Relaxed structures from a DFT study of S substituting for Co at the coincidence interface of B20 CoSi(001) with Ta-terminated WC-type TaN(0001)

They can include metastable forms and reference structures, such as a clean host or a free molecule. Learned potentials proposed many of the starting structures, and made any amorphous part.

A slab (Co79N63SSi80Ta84, net moment 1.2 μB), relaxed in r2SCAN with the first 74 atoms held:
307
Lattice="8.7644 0 0 -4.3822 17.5288 0 0 0 33.45" pbc="T T F"
N 7.292 2.448 13.733
N 1.429 2.474 13.706
N 4.379 2.505 13.719
N -0.018 4.941 13.67
N 2.913 4.954 13.697
N 5.825 4.983 13.695
N -1.473 7.415 13.727
N 1.437 7.44 13.696
N 0.001 9.927 13.716
N 5.828 0.007 13.765
N 4.38 7.473 13.751
N 2.921 9.933 13.775
N 5.842 9.959 13.778
N -1.463 12.439 13.833
N 1.44 12.474 13.785
N 0.008 15.025 13.794
N -1.473 17.503 13.765
N 4.363 17.49 13.776
N 4.381 12.469 13.867
N -2.93 14.991 13.857
N 2.909 14.967 13.851
Ta 2.89 1.722 15.095
Ta 7.297 4.138 15.067
Ta 2.886 6.648 15.109
Ta -1.422 9.074 15.103
Ta 0.023 1.628 15.238
Ta 1.437 4.118 15.25
Ta 4.364 4.226 15.189
Ta 0.008 6.552 15.202
Ta 2.894 11.606 15.223
Ta -1.439 14.159 15.224
Ta -0.01 16.723 15.237
Ta 2.881 16.682 15.194
Ta 5.803 1.726 15.277
Ta 5.821 6.644 15.283
Ta 1.441 9.048 15.258
Ta 4.381 9.159 15.267
Ta 0.008 11.543 15.253
Ta 1.414 14.095 15.29
Ta 5.857 11.592 15.386
Ta 4.412 14.145 15.418
Ta -2.922 16.674 15.365
Co 3.571 2.941 17.19
Co 7.95 3.071 17.195
Co 3.635 7.631 17.232
Co -0.873 7.708 17.216
Si 7.155 0.812 17.318
Si 2.756 5.24 17.264
Si 7.116 5.425 17.272
Si 2.671 0.666 17.35
Si 2.774 9.882 17.358
Si -1.777 9.964 17.398
Co 3.743 12.031 17.443
Co -0.918 12.128 17.419
Co -0.904 16.055 17.429
Co 3.705 16.214 17.409
Si 2.769 14.113 17.507
Si 1.381 12.011 17.594
Si -1.949 14.087 17.613
Si 1.373 16.198 17.593
Si 1.377 7.549 17.685
Si 1.378 2.992 17.815
Si 5.741 3.105 17.772
Co 0.522 5.383 17.993
Co 4.878 5.384 18.036
Si 5.742 7.591 17.963
Co 0.504 9.844 18.002
Co 4.888 0.867 18.053
Co 0.491 0.895 18.177
Co 0.541 14.1 18.211
Si -3.023 16.18 18.212
Co 4.858 9.792 18.264
Si 5.747 11.91 18.281
Co 4.791 14.097 18.467
Ta -0.011 1.605 6.521
Ta 2.911 1.606 6.519
Ta 5.832 1.606 6.52
Ta 1.45 4.12 6.5
Ta 4.372 4.12 6.501
Ta 7.293 4.12 6.5
Ta -0.01 6.638 6.503
Ta 2.912 6.638 6.505
Ta 5.832 6.639 6.506
Ta -1.471 9.15 6.527
Ta 1.452 9.15 6.526
Ta 4.373 9.15 6.531
Ta -0.01 16.633 6.549
Ta 5.833 11.65 6.559
Ta -0.009 11.65 6.553
Ta 2.914 11.65 6.557
Ta -1.471 14.141 6.567
Ta 1.452 14.141 6.565
Ta 4.373 14.141 6.571
Ta -2.932 16.632 6.553
Ta 2.912 16.632 6.551
N 1.449 2.449 7.983
N 4.372 2.449 7.983
N 7.293 2.448 7.983
N -0.011 4.961 7.968
N 2.911 4.962 7.969
N 5.832 4.963 7.97
N -1.471 7.473 7.981
N 1.451 7.473 7.98
N 4.373 7.474 7.984
N -0.009 9.979 8.008
N 2.914 9.98 8.012
N 5.833 9.98 8.014
N -1.471 12.477 8.037
N 1.453 12.477 8.035
N 4.374 12.478 8.041
N -2.932 14.971 8.042
N -0.01 14.971 8.037
N 2.914 14.971 8.04
N -1.472 17.47 8.013
N 1.451 17.47 8.013
N 4.372 17.469 8.015
Ta -0.011 1.618 9.41
Ta 2.91 1.619 9.406
Ta 5.832 1.619 9.409
Ta 1.45 4.126 9.386
Ta 4.371 4.127 9.386
Ta 7.293 4.126 9.384
Ta -0.01 6.635 9.389
Ta 2.912 6.636 9.391
Ta 5.832 6.636 9.394
Ta -1.47 9.142 9.415
Ta 1.452 9.142 9.416
Ta 4.373 9.143 9.423
Ta -0.009 11.644 9.446
Ta -2.932 16.642 9.449
Ta -0.01 16.644 9.441
Ta 2.912 16.643 9.445
Ta 2.914 11.645 9.453
Ta 5.834 11.645 9.458
Ta -1.471 14.144 9.464
Ta 1.452 14.144 9.46
Ta 4.374 14.143 9.473
N 7.291 2.449 10.849
N 1.445 2.458 10.848
N 4.374 2.459 10.848
N -0.008 4.959 10.83
N 2.909 4.96 10.833
N 5.829 4.967 10.833
N -1.474 7.462 10.847
N 1.449 7.468 10.844
N 4.375 7.471 10.854
N -0.005 9.97 10.874
N 2.915 9.971 10.885
N 5.831 9.977 10.888
N -1.473 12.474 10.918
N 1.454 12.477 10.909
N 4.378 12.478 10.93
N -2.933 14.976 10.931
N -0.009 14.978 10.913
N 2.916 14.972 10.923
N -1.475 17.476 10.885
N 1.45 17.483 10.885
N 4.374 17.475 10.892
Ta -0.015 1.62 12.309
Ta 2.909 1.627 12.287
Ta 5.83 1.63 12.315
Ta 1.448 4.129 12.283
Ta 4.371 4.137 12.278
Ta 7.288 4.126 12.259
Ta -0.012 6.624 12.279
Ta 2.912 6.63 12.274
Ta 5.829 6.634 12.3
Ta -1.472 9.128 12.297
Ta 1.456 9.131 12.315
Ta 4.377 9.137 12.333
Ta -0.007 11.636 12.345
Ta 2.91 16.648 12.345
Ta -0.01 16.66 12.341
Ta 2.917 11.637 12.357
Ta 5.835 11.64 12.387
Ta -1.467 14.144 12.375
Ta 1.453 14.145 12.37
Ta 4.375 14.142 12.411
Ta -2.934 16.648 12.371
Co 2.655 4.353 19.349
Co 7.028 4.376 19.322
Si 3.554 2.197 19.441
Si 7.913 2.226 19.438
Si 3.534 6.636 19.415
Si -0.828 6.654 19.398
Co -1.705 8.826 19.431
Co 2.613 8.777 19.383
Co 2.622 17.49 19.43
Si -0.799 11.051 19.535
Co -1.683 17.504 19.518
Si 3.515 11.03 19.577
Co 2.607 13.117 19.558
Si -0.812 15.353 19.624
Si 3.49 15.408 19.643
Co -1.705 13.166 19.661
Si 0.514 4.413 20.175
Si 4.902 4.424 20.195
Si 0.51 8.824 20.213
Si 0.513 0.047 20.341
Si 4.912 0.029 20.294
Co 1.41 2.173 20.332
Co 5.787 2.165 20.302
Co 1.396 6.55 20.292
Co 5.793 6.569 20.282
Si 4.907 8.809 20.306
Co 1.398 10.928 20.429
Co 5.794 10.948 20.448
Si 0.52 13.185 20.379
Si 4.9 13.186 20.492
Co -2.975 15.34 20.511
Co 1.394 15.309 20.481
Co 3.604 3.114 21.584
Co 7.968 3.116 21.576
Si 2.712 5.237 21.622
Si 7.09 5.242 21.611
Co -0.777 7.483 21.575
Co 3.583 7.474 21.584
Si 2.721 0.882 21.708
Si 7.088 0.883 21.7
Si -1.647 9.623 21.696
Si 2.71 9.6 21.704
Co -0.772 11.86 21.728
Co 3.563 11.853 21.721
Co -0.767 16.274 21.727
Co 3.574 16.284 21.72
Si -1.656 14.027 21.821
Si 2.703 14.009 21.799
Si 1.339 3.06 22.458
Si 5.729 3.057 22.464
Co 0.463 5.298 22.486
Co 4.852 5.289 22.506
Si 1.349 7.433 22.453
Si 5.727 7.418 22.456
Co 0.468 0.923 22.58
Co 4.864 0.932 22.579
Co 0.47 9.665 22.566
Co 4.852 9.661 22.579
Si 1.342 11.807 22.577
Si 5.734 11.803 22.583
Si -3.056 16.222 22.589
Si 1.343 16.221 22.582
Co 0.479 14.065 22.664
Co 4.842 14.051 22.659
Co 2.647 4.366 23.791
Co 7.03 4.366 23.78
Co -1.735 8.726 23.805
Co 2.65 8.732 23.834
Co 7.047 0.002 23.873
Si 7.927 2.227 23.92
Si 3.551 2.256 23.884
Si -0.84 6.602 23.865
Si 3.542 6.598 23.865
Co -1.725 13.124 23.923
Co 2.644 13.117 23.916
Co -1.707 17.526 23.865
Si -0.831 10.975 23.954
Si 3.538 10.962 23.956
Si -0.83 15.388 23.99
Si 3.539 15.382 23.976
Si 0.518 4.443 24.649
Co 1.407 2.189 24.746
Si 4.9 4.425 24.686
Co 1.405 6.585 24.678
Co 5.784 6.571 24.694
Si 0.53 8.805 24.711
Si 4.915 8.793 24.72
Si 0.541 0.085 24.798
Si 4.927 0.064 24.763
Co 5.805 2.211 24.754
Co 5.801 10.926 24.762
Co 1.402 10.955 24.781
Si 0.527 13.194 24.8
Si 4.903 13.163 24.778
Co -2.968 15.329 24.779
Co 1.412 15.366 24.795
Co 3.517 3.136 26.017
Co 7.904 3.215 25.978
Co -0.838 7.52 25.973
Co 3.552 7.504 25.981
Si 2.759 0.93 26.13
Co -0.838 11.876 26.063
Co 3.54 11.863 26.055
Co -0.859 16.321 26.11
Co 3.601 16.315 26.054
Si 2.666 5.319 26.246
Si 7.024 5.333 26.266
Si -1.708 9.64 26.311
Si 2.678 9.634 26.287
Si 2.66 14.03 26.318
Si -1.719 14.021 26.354
Si 7.176 0.906 26.468
Si 1.305 3.221 26.806
Co 4.846 5.343 26.837
Co 0.476 5.377 26.776
Co 4.941 0.981 26.878
Si 5.656 3.175 26.883
Si 1.315 7.51 26.861
Si 5.69 7.488 26.885
Co 0.488 9.703 26.864
Co 4.87 9.678 26.88
Si 5.683 11.849 26.939
Si 1.312 11.892 26.937
Co 4.836 14.042 26.895
Co 0.479 14.111 26.911
Si -3.075 16.148 26.941
Si 1.351 16.284 26.951
S -0.325 2.166 27.961

A slab (Co79N63SSi80Ta84, net moment 1.1 μB), relaxed in r2SCAN with the first 74 atoms held:
307
Lattice="8.7644 0 0 -4.3822 17.5288 0 0 0 33.45" pbc="T T F"
N 7.292 2.448 13.733
N 1.429 2.474 13.706
N 4.379 2.505 13.719
N -0.018 4.941 13.67
N 2.913 4.954 13.697
N 5.825 4.983 13.695
N -1.473 7.415 13.727
N 1.437 7.44 13.696
N 0.001 9.927 13.716
N 5.828 0.007 13.765
N 4.38 7.473 13.751
N 2.921 9.933 13.775
N 5.842 9.959 13.778
N -1.463 12.439 13.833
N 1.44 12.474 13.785
N 0.008 15.025 13.794
N -1.473 17.503 13.765
N 4.363 17.49 13.776
N 4.381 12.469 13.867
N -2.93 14.991 13.857
N 2.909 14.967 13.851
Ta 2.89 1.722 15.095
Ta 7.297 4.138 15.067
Ta 2.886 6.648 15.109
Ta -1.422 9.074 15.103
Ta 0.023 1.628 15.238
Ta 1.437 4.118 15.25
Ta 4.364 4.226 15.189
Ta 0.008 6.552 15.202
Ta 2.894 11.606 15.223
Ta -1.439 14.159 15.224
Ta -0.01 16.723 15.237
Ta 2.881 16.682 15.194
Ta 5.803 1.726 15.277
Ta 5.821 6.644 15.283
Ta 1.441 9.048 15.258
Ta 4.381 9.159 15.267
Ta 0.008 11.543 15.253
Ta 1.414 14.095 15.29
Ta 5.857 11.592 15.386
Ta 4.412 14.145 15.418
Ta -2.922 16.674 15.365
Co 3.571 2.941 17.19
Co 7.95 3.071 17.195
Co 3.635 7.631 17.232
Co -0.873 7.708 17.216
Si 7.155 0.812 17.318
Si 2.756 5.24 17.264
Si 7.116 5.425 17.272
Si 2.671 0.666 17.35
Si 2.774 9.882 17.358
Si -1.777 9.964 17.398
Co 3.743 12.031 17.443
Co -0.918 12.128 17.419
Co -0.904 16.055 17.429
Co 3.705 16.214 17.409
Si 2.769 14.113 17.507
Si 1.381 12.011 17.594
Si -1.949 14.087 17.613
Si 1.373 16.198 17.593
Si 1.377 7.549 17.685
Si 1.378 2.992 17.815
Si 5.741 3.105 17.772
Co 0.522 5.383 17.993
Co 4.878 5.384 18.036
Si 5.742 7.591 17.963
Co 0.504 9.844 18.002
Co 4.888 0.867 18.053
Co 0.491 0.895 18.177
Co 0.541 14.1 18.211
Si -3.023 16.18 18.212
Co 4.858 9.792 18.264
Si 5.747 11.91 18.281
Co 4.791 14.097 18.467
Ta -0.011 1.605 6.521
Ta 2.911 1.606 6.519
Ta 5.832 1.606 6.52
Ta 1.45 4.12 6.5
Ta 4.372 4.12 6.501
Ta 7.293 4.12 6.5
Ta -0.01 6.638 6.503
Ta 2.912 6.639 6.505
Ta 5.832 6.639 6.506
Ta 1.452 9.15 6.526
Ta -1.471 9.15 6.527
Ta 4.373 9.15 6.531
Ta -0.01 16.633 6.549
Ta 5.833 11.65 6.559
Ta -0.009 11.65 6.553
Ta 2.914 11.65 6.557
Ta -1.471 14.141 6.567
Ta 1.452 14.141 6.565
Ta 4.373 14.141 6.571
Ta -2.932 16.632 6.553
Ta 2.912 16.632 6.551
N 1.449 2.449 7.983
N 4.372 2.449 7.983
N 7.293 2.448 7.983
N -0.011 4.961 7.968
N 2.911 4.962 7.969
N 5.832 4.963 7.97
N -1.471 7.473 7.981
N 1.451 7.473 7.98
N 4.373 7.474 7.984
N -0.009 9.979 8.008
N 2.914 9.98 8.012
N 5.833 9.98 8.014
N -1.471 12.477 8.037
N 1.453 12.477 8.035
N 4.374 12.478 8.041
N -2.932 14.971 8.042
N -0.01 14.971 8.037
N 2.914 14.971 8.04
N -1.472 17.47 8.013
N 1.451 17.47 8.013
N 4.372 17.469 8.015
Ta -0.011 1.618 9.41
Ta 2.91 1.619 9.406
Ta 5.832 1.619 9.409
Ta 1.45 4.126 9.386
Ta 4.371 4.127 9.386
Ta 7.293 4.126 9.384
Ta -0.01 6.635 9.389
Ta 2.912 6.636 9.391
Ta 5.832 6.636 9.394
Ta -1.47 9.142 9.415
Ta 1.452 9.142 9.416
Ta 4.373 9.143 9.423
Ta -0.009 11.644 9.446
Ta -2.932 16.642 9.449
Ta -0.01 16.644 9.441
Ta 2.912 16.643 9.445
Ta 2.914 11.645 9.453
Ta 5.834 11.645 9.458
Ta -1.471 14.144 9.465
Ta 1.452 14.144 9.46
Ta 4.374 14.143 9.473
N 7.291 2.449 10.849
N 1.445 2.458 10.848
N 4.374 2.459 10.848
N -0.008 4.959 10.83
N 2.909 4.96 10.833
N 5.829 4.967 10.833
N -1.474 7.462 10.847
N 1.449 7.468 10.844
N 4.375 7.471 10.854
N -0.005 9.97 10.874
N 2.915 9.971 10.885
N 5.831 9.977 10.888
N -1.473 12.474 10.918
N 1.454 12.477 10.909
N 4.378 12.478 10.93
N -2.933 14.976 10.931
N -0.009 14.978 10.913
N 2.916 14.972 10.923
N -1.475 17.476 10.885
N 1.45 17.483 10.885
N 4.374 17.475 10.892
Ta -0.015 1.62 12.31
Ta 2.909 1.627 12.287
Ta 5.83 1.631 12.315
Ta 1.448 4.129 12.283
Ta 4.371 4.137 12.278
Ta 7.288 4.126 12.259
Ta -0.012 6.624 12.279
Ta 2.912 6.63 12.274
Ta 5.829 6.634 12.3
Ta -1.472 9.128 12.297
Ta 1.456 9.131 12.315
Ta 4.377 9.137 12.333
Ta -0.007 11.636 12.345
Ta 2.91 16.648 12.345
Ta -0.01 16.66 12.341
Ta 2.917 11.637 12.357
Ta 5.835 11.64 12.387
Ta -1.467 14.144 12.375
Ta 1.453 14.145 12.37
Ta 4.375 14.142 12.411
Ta -2.934 16.648 12.371
Co 2.656 4.359 19.349
Co 7.029 4.381 19.323
Si 3.551 2.198 19.436
Si 7.914 2.229 19.434
Si 3.535 6.641 19.42
Si -0.824 6.656 19.403
Co -1.704 8.822 19.436
Co 2.611 8.776 19.386
Co 2.621 17.491 19.428
Si -0.802 11.047 19.539
Co -1.685 17.504 19.515
Si 3.515 11.026 19.58
Co 2.607 13.114 19.558
Si -0.814 15.351 19.622
Si 3.489 15.408 19.641
Co -1.707 13.164 19.659
Si 0.519 4.42 20.176
Si 4.904 4.431 20.193
Si 0.511 8.823 20.223
Si 0.513 0.047 20.336
Si 4.908 0.025 20.286
Co 1.413 2.179 20.323
Co 5.783 2.167 20.299
Co 1.401 6.554 20.302
Co 5.793 6.57 20.291
Si 4.906 8.81 20.312
Co 1.399 10.925 20.431
Si 0.519 13.177 20.374
Co 5.795 10.946 20.455
Si 4.897 13.183 20.491
Co -2.976 15.338 20.505
Co 1.39 15.305 20.476
Co 3.615 3.119 21.575
Co 7.964 3.124 21.561
Si 2.723 5.245 21.622
Si 7.099 5.25 21.618
Co -0.776 7.481 21.584
Co 3.592 7.475 21.602
Si 2.714 0.882 21.698
Si 7.083 0.885 21.69
Si -1.651 9.618 21.714
Si 2.706 9.596 21.712
Co -0.774 11.861 21.734
Co 3.556 11.853 21.723
Co -0.771 16.271 21.725
Co 3.568 16.286 21.716
Si -1.661 14.023 21.815
Si 2.702 14.01 21.795
Si 1.337 3.067 22.446
Si 5.73 3.07 22.459
Co 0.473 5.303 22.501
Co 4.857 5.293 22.512
Si 1.353 7.425 22.477
Si 5.734 7.422 22.475
Co 0.465 0.93 22.566
Co 4.857 0.929 22.557
Co 0.47 9.654 22.584
Co 4.843 9.659 22.579
Si 1.34 11.798 22.58
Si 5.726 11.807 22.582
Si -3.058 16.22 22.577
Si 1.34 16.217 22.571
Co 0.475 14.057 22.664
Co 4.839 14.057 22.657
Co 2.661 4.359 23.762
Co 7.061 4.373 23.787
Co -1.728 8.722 23.837
Co 2.647 8.722 23.846
Co 2.651 0.001 23.854
Co 7.036 0.005 23.869
Si 3.546 2.245 23.877
Si 7.935 2.253 23.889
Si -0.821 6.608 23.874
Si 3.555 6.58 23.913
Co -1.729 13.13 23.916
Co 2.634 13.129 23.916
Si -0.838 10.97 23.959
Si 3.536 10.971 23.965
Si -0.85 15.381 23.969
Si 3.539 15.389 23.973
Si 0.518 0.072 24.745
Si 4.901 0.06 24.73
Co 1.413 2.223 24.704
Co 5.801 2.195 24.694
Si 0.553 4.43 24.693
Si 4.929 4.454 24.718
Co 1.43 6.565 24.741
Co 5.793 6.553 24.738
Si 0.519 8.784 24.735
Si 4.909 8.805 24.705
Co 1.396 10.947 24.787
Co 5.79 10.956 24.759
Si 0.523 13.188 24.799
Si 4.905 13.194 24.785
Co 1.41 15.344 24.784
Co -2.981 15.363 24.788
Co 3.601 3.171 25.967
Co 7.917 3.161 26.025
Co -0.86 7.479 26.029
Co 3.53 7.555 25.998
Co -0.84 16.297 26.042
Si 7.132 5.273 26.097
Co -0.834 11.886 26.061
Co 3.542 11.899 26.058
Co 3.539 16.3 26.057
Si 2.658 0.924 26.275
Si 7.038 0.906 26.309
Si -1.709 9.674 26.301
Si 2.653 9.684 26.317
Si -1.702 14.052 26.318
Si 2.673 14.05 26.338
Si 2.807 5.266 26.449
Co 4.835 0.938 26.842
Co 0.562 5.328 26.837
Si 5.699 7.561 26.828
Co 4.866 9.732 26.842
Co 0.479 0.986 26.854
Si 5.688 3.035 26.86
Si 1.356 3.129 26.876
Si 1.28 7.514 26.896
Co 0.47 9.702 26.891
Si 1.31 11.89 26.947
Si 5.689 11.898 26.928
Co 0.484 14.106 26.916
Co 4.873 14.122 26.906
Si -3.075 16.31 26.925
Si 1.3 16.285 26.936
S 4.076 6.495 27.972
